Relaxed structures: Cmc21 Ag2GeS3(100) on I-42d CuAlS2(101)

2 cells of Ag2GeS3(100) on 3 of CuAlS2(101), with [001] along [11-1]; the film is strained by +3.2% and −0.2% in the plane and −2.2% along its normal. The learned potential PET-MAD placed the film on the substrate, for up to three pairs of terminations. DFT then relaxed up to 6 Å on each side of the interface, with the rest of the substrate held and the rest of the film rigid, and the same atoms of each slab alone.

The interface (32 Ag, 24 Al, 24 Cu, 16 Ge and 96 S atoms), relaxed in r2SCAN+rVV10:
192
Lattice="-2.6386 5.8518 0 -13.193 -5.8518 0 0 0 53.76" pbc="T T F"
S -11.865 -4.226 6.623
S -9.227 1.626 6.623
S -3.95 1.626 6.623
S -11.886 -0.674 7.555
S -6.609 -0.674 7.555
S -3.97 5.178 7.555
Al -10.968 -2.648 7.781
Al -8.329 3.203 7.781
Al -3.052 3.203 7.781
Al -13.182 -4.879 8.261
Al -10.543 0.973 8.261
Al -5.266 0.973 8.261
S -14.42 -3.061 8.964
S -9.143 -3.061 8.964
S -6.504 2.791 8.964
Cu -13.037 -1.278 9.423
Cu -7.759 -1.278 9.423
Cu -5.121 4.574 9.423
S -14.541 0.417 10.077
S -9.264 0.417 10.077
S -3.987 0.417 10.077
Cu -10.596 -3.644 10.627
Cu -7.958 2.208 10.627
Cu -2.68 2.208 10.627
S -11.861 -1.848 11.304
S -6.584 -1.848 11.304
S -3.945 4.004 11.304
Al -10.554 -0.097 11.851
Al -5.277 -0.097 11.851
Al -2.639 5.755 11.851
S -11.839 1.663 12.44
S -6.562 1.664 12.44
S -1.285 1.664 12.44
Al -13.193 -2.428 13.029
Al -7.916 -2.428 13.029
Al -5.277 3.424 13.029
S -14.512 -0.683 13.587
S -9.235 -0.683 13.587
S -3.958 -0.683 13.587
Cu -13.193 1.093 14.207
Cu -7.916 1.093 14.207
Cu -2.639 1.093 14.207
S -11.908 -2.999 14.795
S -9.27 2.853 14.795
S -3.993 2.853 14.795
Cu -10.554 -1.238 15.384
Cu -5.277 -1.238 15.384
Cu -2.639 4.614 15.384
S -11.874 0.538 16.004
S -6.596 0.538 16.004
S -1.319 0.538 16.004
Al -13.193 -3.569 16.562
Al -10.554 2.283 16.562
Al -5.277 2.283 16.562
S -14.477 -1.809 17.15
S -9.2 -1.809 17.15
S -6.562 4.043 17.15
Al -13.193 -0.048 17.739
Al -7.916 -0.048 17.739
Al -2.639 -0.048 17.739
S -11.874 -4.156 18.297
S -9.235 1.696 18.297
S -3.958 1.696 18.297
Cu -10.554 -2.38 18.917
Cu -7.916 3.472 18.917
Cu -2.639 3.472 18.917
S -11.892 -0.619 19.49
S -6.592 -0.598 19.51
S -4.012 5.224 19.499
Cu -13.227 -4.724 20.05
Cu -10.523 1.118 20.12
Cu -5.214 1.146 20.171
S -9.179 -2.922 20.669
S -6.581 2.929 20.718
S -1.341 2.886 20.699
Al -13.205 -1.231 21.218
Al -7.846 -1.207 21.287
Al -2.664 -1.157 21.272
S -14.467 0.559 21.754
S -9.081 0.603 21.825
S -3.932 0.577 22.014
Al -10.519 -3.549 22.37
Al -2.549 2.325 22.538
Al -7.806 2.358 22.546
S -11.806 -1.762 22.902
S -3.834 4.191 22.937
S -6.54 -1.739 23.08
Cu -10.823 0.285 23.108
Cu -0.221 0.376 23.288
Cu -5.346 0.166 23.831
Cu -5.351 3.15 24.023
Cu -7.775 -3.142 24.236
S -12.264 1.537 24.234
S -1.407 1.869 24.387
S -6.881 1.75 24.454
Cu -12.788 -2.79 24.64
S -4.365 0.089 26.035
S -9.843 1.491 26.207
S -3.25 4.462 26.259
S -11.484 -2.339 26.367
Ag -4.795 2.537 26.603
Ag -9.004 -2.596 26.7
Ag -1.982 0.718 26.687
Ag -11.898 0.156 26.753
S -7.577 -0.715 27.811
Ge -5.268 -0.715 27.859
Ge -8.59 1.394 28.004
S -6.999 2.999 28.026
Ge -2.211 4.441 28.142
Ge -12.039 -3.363 28.226
S -13.872 0.299 28.274
S -1.094 2.393 28.376
Ag -8.559 -2.228 29.707
Ag -11.73 -0.023 29.831
S -4.716 0.251 29.757
Ag -5.131 2.727 29.821
Ag -2.287 0.618 29.904
S -9.767 1.509 29.851
S -11.067 -2.484 29.967
S -3.381 4.47 29.983
S -7.814 -1.137 31.966
S -13.182 -0.004 31.967
S -1.218 1.789 31.966
S -6.586 2.922 31.967
Ag -11.933 -3.72 32.078
Ag -5.337 -0.794 32.078
Ag -8.505 1.292 32.076
Ag -1.908 4.218 32.076
S -10.877 -2.093 33.79
Ge -8.576 -2.044 33.791
Ge -12.006 -0.042 33.794
S -4.281 0.833 33.79
Ge -1.98 0.882 33.791
S -10.427 1.615 33.795
Ge -5.41 2.884 33.794
S -3.83 4.541 33.795
Ag -11.934 -3.715 35.505
Ag -5.337 -0.789 35.505
Ag -8.5 1.292 35.508
Ag -1.904 4.218 35.508
S -7.814 -1.139 35.616
S -13.187 0.001 35.618
S -1.218 1.787 35.616
S -6.59 2.927 35.618
S -11.112 -2.6 37.689
S -4.516 0.326 37.689
S -9.884 1.459 37.69
S -3.288 4.385 37.69
Ag -8.635 -2.257 37.801
Ag -11.803 -0.171 37.799
Ag -2.038 0.669 37.801
Ag -5.207 2.755 37.799
S -14.175 -3.556 39.513
Ge -11.874 -3.507 39.514
S -7.579 -0.63 39.513
Ge -5.278 -0.581 39.514
S -13.725 0.152 39.518
Ge -8.708 1.421 39.517
S -7.128 3.078 39.518
Ge -2.112 4.347 39.517
Ag -8.636 -2.252 41.228
Ag -11.798 -0.171 41.231
Ag -2.039 0.674 41.228
Ag -5.202 2.755 41.231
S -11.112 -2.602 41.34
S -4.516 0.324 41.34
S -9.889 1.464 41.342
S -3.292 4.39 41.342
S -7.875 -1.11 43.424
S -13.129 0.061 43.443
S -1.278 1.816 43.424
S -6.532 2.987 43.443
Ag -11.998 -3.754 43.484
Ag -15.022 -1.559 43.463
Ag -5.401 -0.828 43.484
Ag -8.426 1.367 43.463
S -10.897 -2.1 45.247
S -4.301 0.826 45.247
S -10.391 1.655 45.225
S -3.795 4.581 45.225
Ge -8.608 -2.023 45.273
Ge -11.951 -0.022 45.288
Ge -2.011 0.903 45.273
Ge -5.355 2.904 45.288
Ag -12.137 -4.108 46.488
Ag -14.721 -1.632 46.468
Ag -5.541 -1.182 46.488
Ag -8.124 1.294 46.468
S -7.92 -1.11 47.116
S -13.063 0.079 47.148
S -1.324 1.816 47.116
S -6.467 3.004 47.148

The strained slab of Cmc21 Ag2GeS3(100) alone (32 Ag, 16 Ge and 48 S atoms), relaxed in r2SCAN+rVV10:
96
Lattice="-2.6386 5.8518 0 -13.193 -5.8518 0 0 0 34.56" pbc="T T F"
S -11.186 -2.595 6.816
S -4.611 0.349 6.825
S -9.755 1.517 6.792
S -3.146 4.435 6.781
Ag -8.812 -2.667 7.493
Ag -11.392 -0.207 7.505
Ag -2.241 0.199 7.471
Ag -4.811 2.743 7.512
Ge -2.039 4.355 8.646
S -14.177 -3.586 8.656
Ge -11.894 -3.501 8.654
S -7.584 -0.647 8.695
Ge -5.301 -0.562 8.668
S -13.667 0.169 8.691
Ge -8.646 1.439 8.654
S -7.081 3.105 8.703
Ag -2.061 0.657 10.444
S -11.164 -2.592 10.511
Ag -8.684 -2.278 10.467
Ag -11.738 -0.109 10.481
S -4.547 0.341 10.518
S -9.831 1.509 10.498
Ag -5.139 2.82 10.485
S -3.225 4.43 10.49
S -7.806 -1.145 12.596
S -13.174 -0.012 12.597
S -1.209 1.781 12.596
S -6.577 2.914 12.597
Ag -11.925 -3.728 12.708
Ag -5.328 -0.802 12.708
Ag -8.496 1.284 12.706
Ag -1.9 4.21 12.706
S -10.869 -2.101 14.42
Ge -8.568 -2.052 14.421
Ge -11.998 -0.049 14.424
S -4.272 0.825 14.42
Ge -1.971 0.874 14.421
S -10.418 1.607 14.425
Ge -5.401 2.876 14.424
S -3.821 4.533 14.425
Ag -11.925 -3.723 16.135
Ag -15.088 -1.642 16.138
Ag -5.329 -0.797 16.135
Ag -8.492 1.284 16.138
S -7.806 -1.147 16.247
S -13.178 -0.007 16.248
S -1.209 1.779 16.247
S -6.582 2.919 16.248
S -11.104 -2.608 18.319
S -4.507 0.318 18.319
S -9.876 1.451 18.32
S -3.279 4.377 18.32
Ag -8.626 -2.265 18.431
Ag -11.795 -0.179 18.429
Ag -2.03 0.661 18.431
Ag -5.198 2.747 18.429
S -14.167 -3.564 20.143
Ge -11.866 -3.515 20.144
S -7.57 -0.638 20.143
Ge -5.269 -0.589 20.144
S -13.716 0.144 20.148
Ge -8.7 1.413 20.147
S -7.12 3.07 20.148
Ge -2.103 4.339 20.147
Ag -8.627 -2.26 21.858
Ag -11.79 -0.179 21.861
Ag -2.031 0.666 21.858
Ag -5.193 2.747 21.861
S -11.104 -2.61 21.97
S -4.507 0.316 21.97
S -9.88 1.456 21.972
S -3.284 4.382 21.972
Ag -11.989 -3.762 24.114
Ag -15.014 -1.566 24.093
S -7.866 -1.117 24.054
Ag -5.393 -0.836 24.114
S -13.12 0.054 24.073
Ag -8.417 1.359 24.093
S -1.27 1.809 24.054
S -6.524 2.98 24.073
S -10.889 -2.107 25.877
Ge -8.599 -2.031 25.903
Ge -11.943 -0.03 25.918
S -4.292 0.819 25.877
Ge -2.003 0.895 25.903
S -10.383 1.647 25.855
Ge -5.346 2.896 25.918
S -3.786 4.573 25.855
Ag -12.129 -4.116 27.118
Ag -14.712 -1.64 27.099
Ag -5.532 -1.19 27.118
Ag -8.116 1.286 27.099
S -7.912 -1.117 27.746
S -1.315 1.809 27.746
S -13.055 0.071 27.778
S -6.458 2.997 27.778

The interface (32 Ag, 24 Al, 24 Cu, 16 Ge and 96 S atoms), relaxed in r2SCAN+rVV10:
192
Lattice="-2.6386 5.8518 0 -13.193 -5.8518 0 0 0 53.76" pbc="T T F"
S -14.845 -1.872 6.592
S -9.568 -1.872 6.592
S -4.291 -1.872 6.592
Cu -13.29 -3.168 7.201
Cu -8.013 -3.168 7.201
Cu -5.374 2.683 7.201
Cu -13.519 -0.597 7.83
Cu -8.242 -0.597 7.83
Cu -2.965 -0.597 7.83
S -11.763 -4.327 8.13
S -9.125 1.525 8.13
S -3.848 1.525 8.13
Al -10.469 -2.465 8.534
Al -7.831 3.387 8.534
Al -2.554 3.387 8.534
S -11.804 -0.74 9.247
S -6.527 -0.74 9.247
S -3.888 5.112 9.247
Al -13.202 -4.789 9.829
Al -10.564 1.062 9.829
Al -5.286 1.062 9.829
S -9.246 -3.051 10.387
S -6.608 2.801 10.387
S -1.331 2.801 10.387
Cu -13.194 -1.281 10.991
Cu -7.917 -1.281 10.991
Cu -5.279 4.571 10.991
S -14.547 0.474 11.585
S -9.27 0.474 11.585
S -3.993 0.474 11.585
Cu -10.554 -3.618 12.174
Cu -7.916 2.234 12.174
Cu -2.639 2.234 12.174
S -11.874 -1.842 12.794
S -6.596 -1.842 12.794
S -3.958 4.01 12.794
Al -10.554 -0.097 13.352
Al -5.277 -0.097 13.352
Al -2.639 5.755 13.352
S -11.839 1.663 13.941
S -6.562 1.664 13.941
S -1.285 1.664 13.941
Al -13.193 -2.428 14.529
Al -7.916 -2.428 14.529
Al -5.277 3.424 14.529
S -14.512 -0.683 15.087
S -9.235 -0.683 15.087
S -3.958 -0.683 15.087
Cu -13.193 1.093 15.707
Cu -7.916 1.093 15.707
Cu -2.639 1.093 15.707
S -11.908 -2.999 16.296
S -9.27 2.853 16.296
S -3.993 2.853 16.296
Cu -10.554 -1.238 16.884
Cu -5.277 -1.238 16.884
Cu -2.639 4.614 16.884
S -11.874 0.538 17.504
S -6.596 0.538 17.504
S -1.319 0.538 17.504
Al -13.193 -3.569 18.062
Al -10.554 2.283 18.062
Al -5.277 2.283 18.062
S -14.477 -1.809 18.651
S -9.2 -1.809 18.651
S -6.562 4.043 18.651
Al -13.189 -0.051 19.247
Al -7.905 -0.056 19.239
Al -2.638 -0.04 19.227
S -11.86 -4.154 19.797
S -9.226 1.699 19.797
S -3.95 1.699 19.798
Cu -2.624 3.474 20.443
Cu -10.527 -2.395 20.451
Cu -7.893 3.456 20.475
S -11.891 -0.624 20.999
S -6.625 -0.618 21.02
S -1.344 -0.596 20.963
Cu -13.111 -4.759 21.626
Cu -5.159 1.064 21.648
Cu -10.56 1.163 21.597
S -14.448 -2.973 22.185
S -6.44 2.919 22.155
S -9.27 -2.971 22.298
Al -13.184 -1.18 22.781
Al -7.954 -1.186 22.779
Al -2.641 -1.031 22.761
Al -8.276 2.45 23.258
S -14.502 0.493 23.44
S -9.282 0.515 23.375
S -3.918 0.65 23.531
Al -2.678 2.495 23.873
Al -10.695 -3.571 23.988
S -3.818 4.31 24.318
S -6.508 -1.764 24.385
S -12.023 -1.9 24.541
S -9.662 -4.139 26.098
S -2.061 2.089 26.209
S -8.632 -0.151 26.427
S -6.315 3.994 26.406
Ag -11.059 -0.523 26.457
Ag -7.682 -2.539 26.569
Ag -1.677 -0.402 26.629
Ag -4.491 2.346 26.895
S -15.227 -0.274 27.714
Ge -11.083 -4.355 27.811
Ge -14.456 -2.468 27.879
S -12.196 -2.346 28.026
Ge -4.599 -1.546 28.323
Ge -7.951 0.525 28.325
S -5.654 0.534 28.368
S -8.815 2.693 28.538
Ag -1.208 0.082 29.626
S -12.734 1.254 29.745
Ag -11.179 -0.708 29.782
S -1.969 2.541 29.772
Ag -4.449 2.298 29.924
Ag -8.299 -2.959 30.032
S -5.857 4.407 30.02
S -8.736 -0.479 30.094
S -11.99 -1.836 32.005
S -5.394 1.089 32.005
S -9.261 2.882 32.005
S -2.664 5.808 32.005
Ag -11.3 -4.266 32.114
Ag -14.468 -2.18 32.116
Ag -4.703 -1.34 32.114
Ag -7.872 0.746 32.116
Ge -7.798 -2.932 33.832
Ge -11.228 -0.929 33.829
S -8.927 -0.88 33.828
Ge -1.202 -0.006 33.832
S -12.017 1.263 33.833
Ge -4.632 1.996 33.829
S -2.331 2.046 33.828
S -5.42 4.189 33.833
Ag -11.304 -4.266 35.546
Ag -14.467 -2.184 35.544
Ag -4.708 -1.34 35.546
Ag -7.871 0.742 35.544
S -11.99 -1.835 35.655
S -5.394 1.091 35.655
S -9.256 2.877 35.657
S -2.66 5.803 35.657
S -8.692 -0.374 37.728
S -12.559 1.419 37.728
S -2.096 2.552 37.728
S -5.963 4.345 37.728
Ag -8.001 -2.803 37.837
Ag -11.17 -0.717 37.839
Ag -1.405 0.123 37.837
Ag -4.573 2.209 37.839
Ge -11.096 -4.395 39.555
Ge -14.527 -2.392 39.552
S -12.226 -2.343 39.551
Ge -4.5 -1.469 39.555
S -15.315 -0.2 39.556
Ge -7.93 0.533 39.552
S -5.629 0.583 39.551
S -8.718 2.726 39.556
Ag -8.006 -2.803 41.27
Ag -11.169 -0.721 41.267
Ag -1.41 0.123 41.27
Ag -4.572 2.205 41.267
S -8.692 -0.372 41.378
S -12.555 1.414 41.38
S -2.096 2.554 41.378
S -5.958 4.34 41.38
Ag -11.379 -4.341 43.501
Ag -14.403 -2.145 43.522
S -11.93 -1.864 43.462
Ag -4.782 -1.415 43.501
Ag -7.807 0.781 43.522
S -5.333 1.062 43.462
S -9.315 2.817 43.482
S -2.718 5.743 43.482
Ge -7.853 -2.952 45.327
Ge -11.197 -0.951 45.311
S -8.907 -0.874 45.285
Ge -1.257 -0.026 45.327
S -12.052 1.223 45.263
Ge -4.6 1.975 45.311
S -2.311 2.052 45.285
S -5.456 4.149 45.263
Ag -11.68 -4.268 46.507
Ag -14.264 -1.791 46.526
Ag -5.084 -1.342 46.507
Ag -7.667 1.134 46.526
S -11.884 -1.864 47.154
S -5.288 1.062 47.154
S -9.38 2.8 47.187
S -2.783 5.726 47.187
